Relaxed surfaces of LaIr3BSi (P-6m2)

Miller indices refer to the conventional cell with roughly a = 5.7 Å, c = 3.2 Å. A slab's termination, or an adsorbate's site, needn't be the most stable one. Unless it was free, the lattice is the bulk crystal's, which may come from another functional.

A (10-11) slab (5 B, 15 Ir, 5 La and 5 Si atoms), relaxed in r2SCAN with the first 9 atoms held:
30
Lattice="5.5933 0 0 2.7966 5.936 0 0 0 29.1338" pbc="T T F"
B 5.593 4.618 12.914
Ir 2.797 0.937 13.42
Si 2.797 3.301 13.848
La 5.593 1.983 14.781
Ir 4.253 4.978 14.762
Ir 6.934 4.978 14.762
B 2.797 0.666 15.714
Ir 2.797 2.92 16.219
Si 2.797 5.284 16.647
Si 5.593 5.501 8.179
Ir 5.593 3.186 8.342
La 2.797 3.888 8.882
Ir 1.301 0.992 9.232
Ir 4.293 0.992 9.232
B 5.593 2.721 10.301
Ir 5.593 4.933 10.666
Si 2.797 1.388 10.999
La 2.797 5.908 11.92
Ir 4.242 3.008 11.986
Ir 6.944 3.008 11.986
La 5.593 3.992 17.507
Ir 1.44 1.029 17.604
Ir 4.153 1.029 17.604
B 2.797 2.513 18.455
Ir 2.797 4.911 18.992
Si 5.593 1.107 19.666
Ir 1.388 2.901 20.059
Ir 4.205 2.901 20.059
La 5.593 5.871 20.482
B 2.797 4.003 20.951

A (10-11) slab (10 B, 30 Ir, 10 La and 10 Si atoms), relaxed in r2SCAN with the first 24 atoms held:
60
Lattice="5.5933 0 0 0 11.8719 0 0 0 29.6391" pbc="T T F"
La 0 1.983 12.486
Ir 1.34 4.978 12.467
Ir 4.253 4.978 12.467
La 2.797 7.919 12.486
Ir 1.456 10.914 12.467
Ir 4.137 10.914 12.467
B 2.797 0.666 13.42
B 0 6.602 13.42
Ir 2.797 2.92 13.925
Ir 0 8.856 13.925
Si 2.797 5.284 14.353
Si 0 11.22 14.353
Ir 1.456 1.026 15.267
Ir 4.137 1.026 15.267
La 0 3.966 15.286
Ir 1.34 6.962 15.267
Ir 4.253 6.962 15.267
La 2.797 9.902 15.286
B 2.797 2.649 16.219
B 0 8.585 16.219
Ir 2.797 4.903 16.725
Ir 0 10.839 16.725
Si 0 1.331 17.153
Si 2.797 7.267 17.153
B 0 3.292 8.185
Si 2.797 1.414 8.604
Si 0 7.514 8.624
Ir 0 5.2 8.785
Ir 2.797 11.011 8.804
La 2.797 5.896 9.43
La 0 11.754 9.429
Ir 1.371 2.903 9.622
Ir 4.223 2.903 9.622
Ir 1.489 8.887 9.762
Ir 4.104 8.887 9.762
B 0 4.749 10.782
B 2.797 10.613 10.779
Ir 2.797 0.968 11.149
Ir 0 6.894 11.149
Si 2.797 3.354 11.524
Si 0 9.281 11.534
La 0 5.975 18.033
Ir 1.437 3.013 18.086
Ir 4.156 3.013 18.086
Ir 1.337 8.914 18.055
Ir 4.256 8.914 18.055
La 2.797 11.867 18.067
B 2.797 4.531 18.928
B 0 10.464 19.05
Ir 0 0.9 19.44
Ir 2.797 7.03 19.6
Si 2.797 9.264 20.015
Si 0 3.035 20.19
Ir 1.398 4.861 20.506
Ir 4.196 4.861 20.506
Ir 1.373 10.925 20.651
Ir 4.221 10.925 20.651
La 2.797 1.949 20.942
La 0 8.008 20.945
B 2.797 5.984 21.398

A (11-22) slab (8 B, 24 Ir, 8 La and 8 Si atoms), relaxed in r2SCAN:
48
Lattice="6.5618 0 0 0 9.6879 0 0 0 27.2779" pbc="T T F"
Ir 2.895 2.175 8.418
Si 4.961 3.178 8.446
La 4.813 9.676 8.41
Ir 1.298 0.033 8.745
B 5.21 6.62 8.78
Ir 0.39 2.382 9.305
La 2.255 4.943 9.594
Ir 0.298 7.353 9.604
Ir 5.551 4.92 9.841
Si 2.467 8.217 9.973
B 2.413 1.245 10.179
Ir 4.4 7.217 10.646
Ir 4.485 2.429 10.82
Si 0.047 3.42 11.376
La 6.558 0.041 11.534
B 0.081 6.47 11.613
Ir 3.417 0.062 11.659
Ir 2.095 2.417 12.043
Ir 2.037 7.259 12.167
La 4.112 4.81 12.808
Si 4.278 7.91 12.933
B 4.084 1.684 12.951
Ir 0.972 4.917 12.964
Ir 6.127 2.399 13.512
Ir 6.407 7.242 13.766
Ir 5 0.073 14.314
Si 1.694 3.066 14.345
B 1.888 6.528 14.327
La 1.86 9.654 14.47
Ir 3.935 2.415 15.111
Ir 3.877 7.261 15.235
Ir 2.555 4.906 15.619
B 5.891 1.627 15.665
La 5.975 4.885 15.744
Si 5.925 8.264 15.902
Ir 1.487 7.273 16.458
Ir 1.572 2.373 16.632
B 3.559 6.089 17.099
Si 3.505 3.373 17.305
Ir 0.421 0.076 17.437
La 3.716 0.099 17.684
Ir 5.674 2.509 17.674
Ir 5.582 7.226 17.973
B 0.761 1.776 18.498
Ir 4.674 4.877 18.533
Si 1.011 8.022 18.832
La 1.158 4.832 18.868
Ir 3.077 7.019 18.86
